Relaxed surfaces of YAlB2O6 (R-3)

Miller indices refer to the conventional cell with roughly a = 4.7 Å, c = 15.1 Å. A slab's termination, or an adsorbate's site, needn't be the most stable one. Unless it was free, the lattice is the bulk crystal's, which may come from another functional.

A (10-14) slab (4 Al, 8 B, 24 O and 4 Y atoms), relaxed in r2SCAN:
40
Lattice="4.7003 0 0 0 7.4396 0 0 0 25.5917" pbc="T T F"
O 4.3 6.797 7.86
O 1.049 3.297 7.995
B 0.088 0.48 8.423
O 1.478 0.684 8.484
O 3.458 3.868 8.557
Y 2.381 5.932 8.616
B 0.133 3.964 8.732
Al 2.37 2.328 8.791
O 3.959 1.362 9.139
O 0.614 4.874 9.676
O 1.882 2.475 10.568
O 3.182 6.207 10.712
Y 4.617 1.466 11.351
B 2.379 3.496 11.366
Al 0.029 5.221 11.404
O 0.986 6.878 11.363
O 3.744 3.599 11.465
B 2.347 6.943 11.53
O 1.557 4.283 12.121
O 2.894 0.414 12.4
O 4.157 5.557 13.192
O 0.793 1.687 13.47
O 3.307 2.371 14.126
B 0.003 6.467 14.061
Al 2.321 0.749 14.188
B 4.672 2.475 14.226
Y 2.434 4.504 14.24
O 1.364 6.532 14.228
O 3.869 7.203 14.88
O 0.468 3.496 15.024
O 1.736 1.097 15.916
O 3.091 4.609 16.453
Al 4.681 3.642 16.801
B 2.217 2.006 16.86
Y 4.67 0.039 16.976
O 3.593 2.102 17.035
O 0.872 5.287 17.108
B 2.262 5.491 17.169
O 1.301 2.673 17.597
O 2.751 6.613 17.732
